Relaxed point defects in Ca2NBr (R-3m)

Each is one defect in a periodic cell, named by the atoms that it adds and removes. Nearby atoms may have rearranged, and its site needn't be the most stable one. Unless it was free, the lattice is the bulk crystal's, which may come from another functional.

One N vacancy (Br12Ca24N11, charge +3), relaxed in r2SCAN:
47
Lattice="-7.4021 2.1368 -6.8606 -1.8505 -7.4788 -6.8606 -9.2526 1.0684 6.8606" pbc="T T T"
N -9.255 -3.202 -10.295
Ca -9.249 -5.34 -9.051
Ca -5.605 -5.331 -9.087
Ca -7.42 -2.189 -9.087
Ca -11.055 -2.127 -9.063
Br -14.832 -4.264 -6.926
Br -9.224 -0.995 -6.904
Br -11.073 -4.285 -6.798
Br -7.445 -4.298 -6.793
Br -3.784 -4.261 -6.824
Br -5.583 -1.141 -6.826
Br -12.865 -1.017 -6.804
Ca -7.132 -6.553 -4.78
Ca -9.242 -2.899 -4.781
Ca -16.656 -3.206 -4.674
Ca -12.968 -3.215 -4.705
Ca -3.648 -6.424 -4.641
Ca -5.562 -3.21 -4.649
Ca -11.067 0.022 -4.622
Ca -7.387 0.052 -4.641
N -12.889 -5.338 -3.458
N -5.617 -5.345 -3.405
N -11.077 -2.184 -3.435
N -7.439 -2.188 -3.406
N -14.801 -2.134 -3.444
N -3.702 -2.138 -3.435
N -12.981 1.115 -3.435
N -9.256 1.067 -3.419
N -5.551 1.065 -3.433
Ca -12.988 -1.088 -2.243
Ca -9.243 -1.064 -2.159
Ca -1.845 -1.065 -2.218
Ca -5.518 -1.032 -2.202
Ca -11.093 2.145 -2.16
Ca -11.377 -4.125 -2.083
Ca -14.813 1.829 -2.085
Ca -7.133 -4.118 -2.041
Br -11.059 -6.384 -0.078
Br -9.259 -3.235 -0.065
Br -11.194 -0.052 -0.06
Br -3.622 -0.01 -0.041
Br -7.398 0.03 0.063
Ca -9.522 0.914 2.037
Ca -11.135 -2.173 2.196
Ca -7.418 -2.143 2.155
Ca -13.002 1.059 2.197
N -9.217 -1.012 3.402

One N vacancy (Br12Ca24N11, charge +1), loosely relaxed in r2SCAN:
47
Lattice="-7.4021 2.1368 -6.8606 -1.8505 -7.4788 -6.8606 -9.2526 1.0684 6.8606" pbc="T T T"
N -9.249 -3.207 -10.288
Ca -9.263 -5.349 -9.063
Ca -5.571 -5.335 -9.085
Ca -7.405 -2.156 -9.085
Ca -11.086 -2.139 -9.074
Br -14.81 -4.271 -6.879
Br -7.412 -4.279 -6.855
Br -3.721 -4.272 -6.859
Br -12.925 -1.053 -6.851
Br -9.242 -1.051 -6.87
Br -5.563 -1.09 -6.856
Br -11.096 -4.276 -6.848
Ca -7.293 -6.47 -4.686
Ca -16.653 -3.205 -4.664
Ca -12.963 -3.203 -4.682
Ca -5.546 -3.202 -4.654
Ca -9.251 -3.082 -4.686
Ca -3.676 -6.412 -4.639
Ca -11.103 0.002 -4.637
Ca -7.391 0.023 -4.642
N -12.94 -5.339 -3.451
N -5.573 -5.344 -3.422
N -11.093 -2.151 -3.429
N -14.8 -2.134 -3.44
N -7.415 -2.15 -3.428
N -3.7 -2.135 -3.427
N -12.962 1.087 -3.427
N -9.262 1.063 -3.436
N -5.551 1.071 -3.427
Ca -11.221 -4.217 -2.181
Ca -7.284 -4.203 -2.161
Ca -12.964 -1.073 -2.231
Ca -9.244 -1.056 -2.184
Ca -5.545 -1.052 -2.211
Ca -1.848 -1.068 -2.212
Ca -14.816 2.005 -2.179
Ca -11.088 2.139 -2.184
Br -11.1 -6.403 -0.008
Br -9.259 -3.207 -0.015
Br -11.131 -0.014 -0.013
Br -7.401 0.006 0.012
Br -3.675 0.004 -0.01
Ca -11.12 -2.157 2.208
Ca -7.404 -2.146 2.18
Ca -9.367 1.005 2.155
Ca -12.98 1.066 2.207
N -9.244 -1.055 3.409

One N vacancy (Br12Ca24N11, charge +2, atomic moments summing to 0.3 μB), loosely relaxed in r2SCAN:
47
Lattice="-7.4021 2.1368 -6.8606 -1.8505 -7.4788 -6.8606 -9.2526 1.0684 6.8606" pbc="T T T"
N -9.256 -3.202 -10.295
Ca -9.249 -5.339 -9.058
Ca -5.59 -5.336 -9.088
Ca -7.416 -2.173 -9.087
Ca -11.067 -2.126 -9.069
Br -14.82 -4.266 -6.905
Br -3.743 -4.27 -6.851
Br -9.233 -1.038 -6.874
Br -11.086 -4.275 -6.824
Br -7.422 -4.287 -6.825
Br -5.571 -1.109 -6.85
Br -12.908 -1.038 -6.837
Ca -7.225 -6.498 -4.721
Ca -16.656 -3.205 -4.669
Ca -12.97 -3.212 -4.693
Ca -5.561 -3.21 -4.652
Ca -9.239 -3.007 -4.721
Ca -3.662 -6.423 -4.642
Ca -11.082 0.013 -4.626
Ca -7.395 0.04 -4.642
N -5.589 -5.35 -3.41
N -12.909 -5.34 -3.447
N -11.085 -2.172 -3.44
N -7.428 -2.164 -3.41
N -14.802 -2.135 -3.439
N -3.704 -2.138 -3.443
N -12.976 1.102 -3.439
N -9.256 1.068 -3.419
N -5.552 1.065 -3.434
Ca -12.969 -1.077 -2.241
Ca -9.253 -1.06 -2.17
Ca -1.86 -1.073 -2.21
Ca -5.524 -1.042 -2.208
Ca -11.097 2.134 -2.17
Ca -11.279 -4.178 -2.143
Ca -7.221 -4.169 -2.117
Ca -14.809 1.938 -2.143
Br -11.082 -6.396 -0.049
Br -9.258 -3.221 -0.045
Br -11.156 -0.028 -0.023
Br -7.397 0.014 0.037
Br -3.664 0.004 -0.012
Ca -9.434 0.965 2.107
Ca -11.12 -2.162 2.203
Ca -7.418 -2.146 2.169
Ca -12.985 1.067 2.204
N -9.23 -1.029 3.415

One Br vacancy (Br11Ca24N12, charge +1), loosely relaxed in r2SCAN:
47
Lattice="-7.4021 2.1368 -6.8606 -1.8505 -7.4788 -6.8606 -9.2526 1.0684 6.8606" pbc="T T T"
N -9.246 -3.204 -10.292
Ca -5.529 -5.355 -9.065
Ca -9.256 -5.345 -9.071
Ca -11.107 -2.128 -9.064
Ca -7.396 -2.117 -9.063
Br -14.916 -4.282 -6.866
Br -11.106 -4.258 -6.866
Br -7.388 -4.266 -6.861
Br -9.194 -0.974 -6.871
Ca -7.39 -6.412 -4.667
Ca -12.96 -3.196 -4.673
Ca -9.244 -3.193 -4.664
Ca -5.528 -3.195 -4.652
Ca -11.095 -0.003 -4.655
Ca -3.732 -6.389 -4.587
Ca -16.625 -3.194 -4.593
Ca -7.398 -0.042 -4.59
N -12.949 -5.343 -3.442
N -9.248 -5.342 -3.431
N -5.55 -5.34 -3.437
N -14.811 -2.148 -3.436
N -11.108 -2.138 -3.436
N -7.392 -2.139 -3.435
N -3.689 -2.134 -3.435
N -12.949 1.061 -3.439
N -9.252 1.066 -3.434
N -5.552 1.066 -3.433
Ca -11.103 -4.235 -2.283
Ca -1.876 -1.082 -2.28
Ca -14.766 2.108 -2.286
Ca -7.4 -4.275 -2.215
Ca -12.974 -1.081 -2.221
Ca -9.257 -1.085 -2.207
Ca -5.54 -1.082 -2.201
Ca -11.11 2.137 -2.204
Br -12.903 -3.28 -0.007
Br -9.309 -3.303 -0.002
Br -5.545 -3.202 -0.004
Br -11.117 -0.009 -0.012
Br -7.391 -0.019 -0.007
Br -3.588 -0.005 -0.005
Br -14.839 0.075 -0.003
Ca -11.103 -2.157 2.192
Ca -7.393 -2.149 2.194
Ca -12.97 1.075 2.195
Ca -9.242 1.069 2.199
N -9.252 -1.069 3.422

One Ca vacancy (Br12Ca23N12, charge -2), relaxed in r2SCAN:
47
Lattice="-7.4021 2.1368 -6.8606 -1.8505 -7.4788 -6.8606 -9.2526 1.0684 6.8606" pbc="T T T"
Ca -11.004 -4.33 -11.359
N -9.247 -2.993 -10.42
Ca -5.612 -5.382 -9.084
Ca -11.04 -2.164 -9.089
Ca -7.464 -2.176 -9.084
Br -14.812 -4.265 -6.877
Br -3.704 -4.29 -6.869
Br -9.238 -1.058 -6.869
Br -5.563 -1.066 -6.873
Br -11.092 -4.269 -6.818
Br -7.402 -4.276 -6.806
Br -7.396 2.133 -6.826
Ca -11.159 -0.035 -4.687
Ca -7.38 -6.412 -4.647
Ca -12.963 -3.234 -4.641
Ca -9.239 -3.189 -4.646
Ca -5.537 -3.199 -4.628
Ca -16.743 -3.259 -4.506
Ca -7.399 0.109 -4.499
N -9.446 0.954 -3.564
N -5.362 0.963 -3.562
N -5.542 -5.35 -3.408
N -12.91 -5.344 -3.421
N -9.226 -5.329 -3.415
N -11.128 -2.173 -3.417
N -14.819 -2.149 -3.411
N -7.401 -2.126 -3.409
N -3.692 -2.135 -3.418
N -12.995 1.06 -3.417
Ca -11.1 -4.268 -2.208
Ca -7.383 -4.264 -2.208
Ca -12.982 -1.088 -2.219
Ca -1.838 -1.065 -2.236
Ca -9.253 -1.009 -2.23
Ca -5.541 -1.003 -2.227
Ca -14.795 2.131 -2.209
Ca -11.048 2.104 -2.23
Br -9.25 -3.217 -0.015
Br -5.559 -3.211 -0.018
Br -11.092 0.007 -0.04
Br -7.398 0.002 0.041
Br -3.679 0.006 -0.007
Ca -11.105 -2.095 2.17
Ca -7.429 -2.134 2.22
Ca -12.915 1.042 2.168
Ca -9.21 1.09 2.214
N -9.23 -1.033 3.439

One Ca vacancy (Br12Ca23N12, charge -1, atomic moments summing to 0.7 μB), relaxed in r2SCAN:
47
Lattice="-7.4021 2.1368 -6.8606 -1.8505 -7.4788 -6.8606 -9.2526 1.0684 6.8606" pbc="T T T"
Br -9.249 -5.344 -13.696
N -9.276 -3 -10.429
Ca -5.603 -5.383 -9.073
Ca -11.051 -2.155 -9.07
Ca -7.46 -2.165 -9.073
Br -14.82 -4.268 -6.87
Br -12.953 -1.072 -6.854
Br -11.107 -4.269 -6.833
Br -7.396 -4.273 -6.821
Br -9.24 -1.051 -6.834
Ca -7.39 -6.405 -4.661
Ca -9.24 -3.2 -4.66
Ca -11.169 -0.041 -4.665
Ca -3.634 -6.372 -4.586
Ca -12.978 -3.235 -4.641
Ca -5.533 -3.196 -4.63
Ca -7.332 0.037 -4.584
Ca -16.769 -3.275 -4.5
N -5.382 0.941 -3.569
N -9.392 0.987 -3.56
N -5.537 -5.35 -3.412
N -12.915 -5.342 -3.42
N -9.226 -5.329 -3.421
N -14.835 -2.158 -3.404
N -11.11 -2.143 -3.419
N -7.4 -2.122 -3.411
N -3.689 -2.133 -3.419
N -12.96 1.061 -3.419
Ca -11.097 -4.277 -2.209
Ca -7.389 -4.267 -2.208
Ca -12.986 -1.09 -2.207
Ca -9.229 -1.086 -2.196
Ca -1.838 -1.064 -2.219
Ca -5.538 -1.016 -2.209
Ca -14.801 2.14 -2.209
Ca -11.104 2.163 -2.197
Br -11.089 0.008 -0.051
Br -12.951 -3.211 -0.01
Br -9.254 -3.228 -0.005
Br -14.804 0.001 -0.01
Br -7.398 -0.01 0.026
Br -3.676 -0.002 0.027
Ca -11.095 -2.078 2.17
Ca -7.438 -2.147 2.22
Ca -12.896 1.042 2.17
Ca -9.214 1.088 2.205
N -9.232 -1.039 3.44

One interstitial N atom (Br12Ca24N13, charge +1, atomic moments summing to 1.3 μB), loosely relaxed in r2SCAN:
49
Lattice="-7.4021 2.1368 -6.8606 -1.8505 -7.4788 -6.8606 -9.2526 1.0684 6.8606" pbc="T T T"
N -9.301 -3.227 -10.281
Ca -5.57 -5.344 -9.062
Ca -7.458 -2.211 -9.084
Ca -11.132 -2.143 -9.058
Ca -9.27 -5.347 -9.049
Br -11.107 -4.273 -6.853
Br -3.71 -4.295 -6.851
Br -9.262 -0.967 -6.929
Br -7.412 2.121 -6.852
Br -14.839 -4.299 -6.841
Br -7.436 -4.286 -6.844
Br -5.581 -1.185 -6.767
Ca -9.264 -2.856 -4.813
Ca -16.682 -3.22 -4.65
Ca -12.966 -3.213 -4.676
Ca -7.366 -6.483 -4.632
Ca -3.723 -6.429 -4.633
Ca -5.575 -3.22 -4.627
Ca -11.14 0.034 -4.621
Ca -7.386 0.055 -4.613
N -9.27 -4.851 -3.824
N -5.635 -5.354 -3.406
N -12.911 -5.348 -3.433
N -14.82 -2.163 -3.429
N -11.118 -2.117 -3.433
N -7.421 -2.106 -3.42
N -3.722 -2.148 -3.415
N -12.978 1.03 -3.398
N -9.28 1.071 -3.41
N -5.543 1.072 -3.415
N -9.275 -5.85 -3.01
Ca -11.182 -4.221 -2.203
Ca -7.365 -4.208 -2.182
Ca -12.961 -1.124 -2.214
Ca -5.563 -1.059 -2.201
Ca -1.868 -1.071 -2.209
Ca -9.265 -1.043 -2.181
Ca -11.128 2.129 -2.161
Ca -14.836 1.769 -2.022
Br -9.273 -3.223 -0.039
Br -5.567 -3.195 0.002
Br -11.127 -0.025 0.021
Br -3.731 0 0.019
Br -7.418 0.007 0.064
Ca -11.135 -2.163 2.227
Ca -7.428 -2.179 2.209
Ca -9.331 0.983 2.206
Ca -12.966 1.05 2.225
N -9.275 -1.118 3.445

One interstitial N atom (Br12Ca24N13, charge +3), loosely relaxed in r2SCAN:
49
Lattice="-7.4021 2.1368 -6.8606 -1.8505 -7.4788 -6.8606 -9.2526 1.0684 6.8606" pbc="T T T"
N -9.263 -3.214 -10.279
Ca -5.615 -5.355 -9.056
Ca -7.45 -2.224 -9.052
Ca -9.274 -5.356 -9.028
Ca -11.079 -2.135 -9.047
Br -14.843 -4.287 -6.893
Br -9.248 -0.944 -6.94
Br -11.099 -4.269 -6.805
Br -7.448 -4.294 -6.798
Br -3.762 -4.289 -6.833
Br -5.589 -1.208 -6.762
Br -12.915 -1.044 -6.818
Ca -9.256 -2.816 -4.849
Ca -7.225 -6.506 -4.719
Ca -16.672 -3.215 -4.665
Ca -13.002 -3.222 -4.686
Ca -3.675 -6.418 -4.637
Ca -5.562 -3.243 -4.624
Ca -11.1 0.05 -4.646
Ca -7.392 0.07 -4.644
N -9.271 -4.847 -3.734
N -5.617 -5.364 -3.392
N -12.932 -5.34 -3.44
N -11.103 -2.168 -3.436
N -7.455 -2.181 -3.404
N -14.822 -2.142 -3.404
N -3.721 -2.147 -3.419
N -12.991 1.073 -3.401
N -9.275 1.052 -3.429
N -5.578 1.054 -3.413
N -9.304 -5.854 -3.126
Ca -13 -1.137 -2.188
Ca -9.266 -1.059 -2.159
Ca -5.532 -1.051 -2.175
Ca -1.883 -1.051 -2.211
Ca -11.325 -4.199 -2.11
Ca -7.224 -4.186 -2.076
Ca -11.096 2.133 -2.145
Ca -14.839 1.732 -1.985
Br -9.272 -3.237 -0.057
Br -11.092 -6.403 -0.034
Br -11.182 -0.045 -0.017
Br -3.678 -0.001 0.002
Br -7.422 0.009 0.083
Ca -9.472 0.966 2.105
Ca -11.16 -2.178 2.202
Ca -7.433 -2.172 2.183
Ca -13.021 1.047 2.209
N -9.239 -1.039 3.434

One interstitial N atom (Br12Ca24N13, charge -3), loosely relaxed in r2SCAN:
49
Lattice="-7.4021 2.1368 -6.8606 -1.8505 -7.4788 -6.8606 -9.2526 1.0684 6.8606" pbc="T T T"
N -9.263 -3.284 -10.227
Ca -9.274 -5.354 -9.061
Ca -5.56 -5.315 -9.029
Ca -11.12 -2.17 -9.026
Ca -7.38 -2.16 -9.024
Br -9.24 -1.061 -6.855
Br -18.484 -4.263 -6.847
Br -14.776 -4.266 -6.846
Br -11.125 -4.306 -6.846
Br -7.419 -4.286 -6.817
Br -3.707 -4.227 -6.814
Br -12.974 -1.079 -6.817
Br -5.519 -1.088 -6.811
Ca -7.422 -6.398 -4.652
Ca -3.666 -6.385 -4.654
Ca -9.252 -3.223 -4.652
Ca -11.091 0.009 -4.703
Ca -7.365 0.019 -4.653
Ca -16.674 -3.216 -4.592
Ca -12.962 -3.231 -4.606
Ca -5.539 -3.197 -4.58
N -5.565 -5.374 -3.456
N -11.077 -2.122 -3.533
N -7.438 -2.131 -3.455
N -12.929 1.087 -3.536
N -9.224 1.088 -3.53
N -9.165 -5.288 -3.373
N -14.832 -2.153 -3.444
N -5.626 1.101 -3.367
N -12.937 -5.03 -3.166
N -3.976 -2.293 -3.159
Ca -1.849 -1.071 -2.434
Ca -12.971 -1.077 -2.317
Ca -9.256 -1.064 -2.319
Ca -11.105 2.135 -2.318
Ca -7.378 -4.258 -2.216
Ca -11.073 -4.224 -2.178
Ca -5.59 -1.063 -2.166
Ca -14.747 2.142 -2.178
Br -11.106 -0.001 -0.586
Br -9.23 -3.181 0.01
Br -7.442 -0.008 0.014
Br -3.687 0.007 0.005
Ca -11.098 -2.089 2.201
N -11.102 -0.005 2.162
Ca -12.905 1.04 2.202
Ca -9.299 1.046 2.219
Ca -7.433 -2.127 2.258
N -8.974 -1.212 3.705

One interstitial N atom (Br12Ca24N13, charge +2, atomic moments summing to 0.6 μB), loosely relaxed in r2SCAN:
49
Lattice="-7.4021 2.1368 -6.8606 -1.8505 -7.4788 -6.8606 -9.2526 1.0684 6.8606" pbc="T T T"
N -9.278 -3.221 -10.284
Ca -5.587 -5.343 -9.06
Ca -7.453 -2.224 -9.064
Ca -11.096 -2.147 -9.052
Ca -9.273 -5.351 -9.032
Br -14.84 -4.29 -6.884
Br -9.251 -0.963 -6.934
Br -11.107 -4.277 -6.812
Br -7.435 -4.293 -6.822
Br -3.726 -4.308 -6.845
Br -5.59 -1.189 -6.763
Br -12.928 -1.054 -6.837
Ca -9.266 -2.826 -4.821
Ca -7.317 -6.502 -4.665
Ca -16.678 -3.217 -4.665
Ca -12.989 -3.214 -4.681
Ca -3.708 -6.429 -4.634
Ca -5.568 -3.239 -4.633
Ca -11.13 0.043 -4.63
Ca -7.391 0.067 -4.633
N -9.246 -4.836 -3.736
N -5.627 -5.357 -3.393
N -12.923 -5.345 -3.443
N -7.438 -2.153 -3.41
N -14.831 -2.143 -3.423
N -11.121 -2.132 -3.444
N -3.721 -2.147 -3.413
N -12.977 1.046 -3.389
N -9.269 1.054 -3.416
N -5.567 1.065 -3.41
N -9.297 -5.865 -3.094
Ca -11.232 -4.2 -2.171
Ca -12.973 -1.133 -2.207
Ca -9.273 -1.057 -2.166
Ca -1.87 -1.054 -2.199
Ca -5.545 -1.049 -2.188
Ca -11.109 2.129 -2.157
Ca -7.274 -4.183 -2.105
Ca -14.832 1.738 -2.013
Br -9.273 -3.231 -0.041
Br -11.164 -0.029 -0.003
Br -3.715 0.008 0.009
Br -7.42 0.007 0.064
Ca -9.423 0.958 2.137
Ca -11.155 -2.177 2.212
Ca -7.42 -2.166 2.19
Ca -13.004 1.054 2.22
N -9.258 -1.074 3.433
Br -9.257 1.07 6.85

One interstitial N atom (Br12Ca24N13, charge -2, atomic moments summing to 0.7 μB), loosely relaxed in r2SCAN:
49
Lattice="-7.4021 2.1368 -6.8606 -1.8505 -7.4788 -6.8606 -9.2526 1.0684 6.8606" pbc="T T T"
Br -9.247 -5.331 -13.703
N -9.264 -3.282 -10.217
Ca -9.267 -5.368 -9.059
Ca -5.562 -5.343 -9.045
Ca -11.126 -2.151 -9.025
Ca -7.397 -2.162 -9.017
Br -14.789 -4.269 -6.83
Br -11.121 -4.283 -6.847
Br -7.415 -4.279 -6.816
Br -3.719 -4.235 -6.827
Br -12.975 -1.063 -6.817
Br -9.252 -1.055 -6.849
Br -5.529 -1.085 -6.806
Ca -11.109 0.007 -4.681
Ca -7.413 -6.392 -4.647
Ca -3.677 -6.399 -4.649
Ca -16.672 -3.237 -4.6
Ca -12.965 -3.213 -4.611
Ca -9.25 -3.191 -4.635
Ca -5.542 -3.19 -4.585
Ca -7.37 0.012 -4.645
N -5.561 -5.348 -3.45
N -11.097 -2.124 -3.494
N -12.964 1.095 -3.517
N -9.238 1.089 -3.504
N -9.171 -5.283 -3.365
N -14.844 -2.146 -3.446
N -7.428 -2.128 -3.436
N -5.59 1.076 -3.381
N -12.944 -5.127 -3.231
N -3.874 -2.24 -3.226
Ca -1.821 -1.074 -2.387
Ca -13.004 -1.069 -2.31
Ca -9.265 -1.046 -2.28
Ca -11.113 2.157 -2.303
Ca -11.097 -4.236 -2.175
Ca -7.379 -4.249 -2.193
Ca -5.564 -1.064 -2.177
Ca -14.77 2.149 -2.163
Br -11.19 0.033 -0.536
Br -9.252 -3.18 0.011
Br -7.434 -0.005 0.009
Br -3.689 -0.002 0.004
N -10.932 -0.089 1.932
Ca -11.12 -2.206 2.213
Ca -12.84 0.996 2.198
Ca -9.191 1.125 2.226
Ca -7.46 -2.109 2.259
N -9.082 -1.158 3.704

One interstitial Br atom (Br13Ca24N12, charge +1), relaxed in r2SCAN:
49
Lattice="-7.4021 2.1368 -6.8606 -1.8505 -7.4788 -6.8606 -9.2526 1.0684 6.8606" pbc="T T T"
Br -9.267 -5.286 -13.621
N -9.24 -3.195 -10.224
Ca -9.284 -5.376 -9.035
Ca -5.555 -5.303 -9.039
Ca -11.087 -2.088 -9.011
Ca -7.421 -2.565 -8.866
Br -3.739 -4.263 -6.821
Br -11.061 -4.194 -6.812
Br -12.897 -1.016 -6.813
Br -9.268 -1.034 -6.764
Br -5.542 -1.039 -6.763
Br -7.426 -4.335 -6.695
Br -14.66 -4.153 -6.694
Ca -14.656 -0.031 -4.67
Ca -7.396 -6.371 -4.562
Ca -3.706 -6.377 -4.58
Ca -16.664 -3.179 -4.638
Ca -5.561 -3.164 -4.584
Ca -9.252 -3.134 -4.558
Ca -11.079 0.027 -4.558
Ca -7.416 0.033 -4.617
Ca -12.922 -3.15 -4.537
N -5.539 -5.292 -3.351
N -7.406 -2.085 -3.378
N -3.731 -2.07 -3.359
N -9.245 1.098 -3.38
N -5.544 1.118 -3.379
N -12.977 -5.304 -3.338
N -9.214 -5.289 -3.325
N -14.818 -2.114 -3.338
N -11.115 -2.104 -3.346
N -12.925 1.131 -3.318
Ca -5.634 -1.014 -2.171
Ca -11.089 -4.248 -2.113
Ca -7.356 -4.156 -2.146
Ca -12.962 -1.016 -2.111
Ca -9.268 -1.038 -2.129
Ca -11.011 2.175 -2.149
Ca -2.274 -0.809 -2.006
Ca -14.37 2.428 -1.961
Br -9.246 -3.206 0.001
Br -11.134 0.072 0.001
Br -7.394 0.055 -0.004
Br -3.795 0.077 0.167
Ca -11.239 -2.173 2.165
Ca -12.97 1.112 2.226
Ca -9.237 1.268 2.193
N -9.252 -1.03 2.392
Br -9.235 -1.014 4.277

One interstitial Ca atom (Br12Ca25N12, charge +1, atomic moments summing to 0.4 μB), loosely relaxed in r2SCAN:
49
Lattice="-7.4021 2.1368 -6.8606 -1.8505 -7.4788 -6.8606 -9.2526 1.0684 6.8606" pbc="T T T"
Ca -11.135 -4.345 -11.488
N -9.256 -3.275 -10.27
Ca -5.558 -5.344 -9.062
Ca -11.1 -2.123 -9.077
Ca -7.412 -2.128 -9.065
Ca -9.279 -5.354 -9.039
Br -7.413 -4.277 -6.856
Br -3.746 -4.318 -6.904
Br -14.794 -4.248 -6.869
Br -11.106 -4.245 -6.873
Br -5.604 -1.077 -6.902
Br -18.444 -4.238 -6.805
Br -9.263 -1.096 -6.821
Ca -12.95 -3.224 -4.658
Ca -5.546 -3.204 -4.677
Ca -7.321 -6.39 -4.625
Ca -16.653 -3.207 -4.61
Ca -9.19 -3.146 -4.622
Ca -11.134 -0.02 -4.627
Ca -7.476 0.003 -4.626
N -3.666 -2.102 -3.508
N -12.916 -5.388 -3.438
N -9.154 -5.28 -3.41
N -5.511 -5.323 -3.424
N -14.826 -2.152 -3.43
N -11.11 -2.165 -3.438
N -7.369 -2.106 -3.424
N -12.973 1.079 -3.44
N -9.282 1.052 -3.423
N -5.61 1.101 -3.41
Ca -11.084 -4.246 -2.203
Ca -7.346 -4.238 -2.197
Ca -12.985 -1.082 -2.248
Ca -9.258 -1.079 -2.213
Ca -5.545 -1.066 -2.213
Ca -14.772 2.147 -2.207
Ca -11.115 2.146 -2.212
Ca -1.816 -1.044 -1.818
Br -11.132 -0.015 -0.218
Br -9.222 -3.211 -0.009
Br -5.538 -3.193 -0.003
Br -7.391 -0.016 -0.014
Br -3.737 0.006 0.038
Ca -11.157 -2.583 2.109
Ca -13.346 1.237 2.117
Ca -8.843 1.309 2.136
Ca -7.412 -2.125 2.202
Ca -11.071 -0.003 2.492
N -9.255 -1.012 3.432

N in place of one Br atom (Br11Ca24N13, charge -2), loosely relaxed in r2SCAN:
48
Lattice="-7.4021 2.1368 -6.8606 -1.8505 -7.4788 -6.8606 -9.2526 1.0684 6.8606" pbc="T T T"
N -9.247 -3.225 -10.41
Ca -9.239 -5.344 -9.227
Ca -5.614 -5.289 -9.163
Ca -11.13 -2.203 -9.19
Ca -7.388 -2.223 -9.165
N -18.484 -4.273 -6.868
Br -11.089 -4.298 -6.863
Br -7.433 -4.293 -6.891
Br -9.286 -1.184 -6.899
Br -14.672 -4.3 -6.829
Ca -16.879 -3.338 -5.074
Ca -3.485 -6.534 -5.039
Ca -7.396 0.229 -5.022
Ca -5.606 -3.242 -4.656
Ca -11.099 -0.006 -4.688
Ca -7.469 -6.446 -4.534
Ca -9.31 -3.257 -4.539
Ca -12.878 -3.202 -4.531
Ca -14.761 0.061 -4.529
N -9.202 1.093 -3.565
N -3.773 -2.183 -3.455
N -5.554 1.074 -3.549
N -5.624 -5.331 -3.428
N -7.427 -2.213 -3.428
N -14.714 -2.087 -3.402
N -11.064 -2.063 -3.438
N -12.856 1.048 -3.448
N -12.947 -5.357 -3.321
N -9.296 -5.37 -3.301
Ca -5.617 -1.069 -2.328
Ca -9.189 -1.022 -2.325
Ca -11.031 2.161 -2.327
Ca -7.4 -4.282 -2.18
Ca -12.891 -1.038 -2.212
Ca -1.674 -0.969 -1.857
Ca -11.105 -4.537 -1.809
Ca -15.041 2.272 -1.792
Br -5.547 -3.207 -0.005
Br -12.984 -3.142 0.002
Br -9.203 -3.078 0.028
Br -14.765 -0.065 -0.002
Br -11.061 0.015 0.02
Br -7.411 0.015 0.002
Br -3.812 0.02 -0.039
Ca -11.109 -2.062 2.291
Ca -12.886 1.017 2.286
Ca -9.256 1.063 2.361
N -9.259 -1.058 3.542

N in place of one Ca atom (Br12Ca23N13, charge +1), loosely relaxed in r2SCAN:
48
Lattice="-7.4021 2.1368 -6.8606 -1.8505 -7.4788 -6.8606 -9.2526 1.0684 6.8606" pbc="T T T"
N -9.722 -5.054 -10.463
N -9.645 -3.705 -10.336
Ca -5.535 -5.428 -9.043
Ca -11.217 -2.189 -9.013
Ca -7.271 -2.178 -8.929
Br -1.889 -7.466 -6.863
Br -14.828 -4.263 -6.842
Br -11.09 -4.273 -6.814
Br -7.39 -4.291 -6.808
Br -12.979 -1.095 -6.826
Br -9.23 -1.063 -6.827
Ca -4.122 -6.128 -4.891
Ca -7.518 -6.375 -4.659
Ca -9.257 -3.149 -4.659
Ca -11.191 -0.038 -4.699
Ca -12.971 -3.249 -4.619
Ca -5.628 -3.081 -4.62
Ca -16.716 -3.46 -4.471
Ca -7.245 0.205 -4.473
N -5.212 0.849 -3.51
N -9.013 1.718 -3.451
N -12.859 -5.365 -3.407
N -9.272 -5.339 -3.399
N -5.68 -5.25 -3.426
N -3.609 -2.311 -3.42
N -14.846 -2.159 -3.359
N -11.05 -2.028 -3.405
N -7.438 -2.033 -3.358
N -12.867 1.086 -3.418
Ca -11.097 -4.294 -2.193
Ca -7.469 -4.238 -2.184
Ca -1.814 -1.129 -2.185
Ca -12.927 -1.039 -2.198
Ca -5.522 -1.03 -2.166
Ca -14.807 2.143 -2.19
Ca -11.137 2.3 -2.173
Ca -9.198 -1.156 -2.086
Br -12.935 -3.098 -0.036
Br -3.735 -0.066 -0.002
Br -11.044 0.016 -0.045
Br -7.405 -0.005 0.038
Br -14.791 0.058 0.02
Br -9.287 -3.274 0.075
Ca -7.436 -2.179 2.22
Ca -11.08 -2.118 2.196
Ca -12.804 0.987 2.184
Ca -9.222 1.088 2.207
N -9.266 -1.202 3.479

N in place of one Ca atom (Br12Ca23N13, charge +3), loosely relaxed in r2SCAN:
48
Lattice="-7.4021 2.1368 -6.8606 -1.8505 -7.4788 -6.8606 -9.2526 1.0684 6.8606" pbc="T T T"
Br -9.25 -5.337 -13.687
N -9.264 -5.358 -10.151
N -9.266 -3.967 -10.215
Ca -5.577 -5.236 -8.959
Ca -11.17 -2.234 -8.988
Ca -7.332 -2.212 -8.955
Br -9.293 -1.094 -6.861
Br -14.811 -4.302 -6.826
Br -11.093 -4.277 -6.79
Br -7.406 -4.279 -6.789
Ca -3.81 -6.366 -4.763
Ca -11.288 -0.104 -4.766
Ca -7.416 -0.122 -4.77
Ca -7.43 -6.417 -4.651
Ca -9.269 -3.23 -4.653
Ca -16.551 -3.143 -4.726
Ca -12.945 -3.233 -4.621
Ca -5.569 -3.218 -4.636
N -9.284 -5.36 -3.371
N -5.508 -5.359 -3.394
N -13.071 -5.336 -3.388
N -14.826 -2.143 -3.384
N -7.394 -2.091 -3.397
N -3.697 -2.134 -3.434
N -11.042 -2.041 -3.415
N -12.842 1.07 -3.41
N -6.212 1.431 -3.355
N -8.611 1.429 -3.349
Ca -11.106 -4.265 -2.174
Ca -7.439 -4.292 -2.202
Ca -12.892 -1.039 -2.174
Ca -14.801 2.132 -2.173
Ca -9.155 -1.061 -2.149
Ca -5.672 -1.077 -2.126
Ca -1.866 -1.079 -2.138
Ca -11.053 2.218 -2.147
Br -12.917 -3.183 0.042
Br -9.284 -3.202 0.035
Br -5.609 -3.243 -0.027
Br -14.761 0.011 0.038
Br -11.055 0.035 -0.018
Br -3.74 -0.018 -0.001
Br -7.398 0.016 0.068
Ca -7.42 -2.11 2.233
Ca -11.091 -1.956 2.155
Ca -12.793 0.991 2.155
Ca -9.21 1.09 2.229
N -9.304 -1.176 3.473
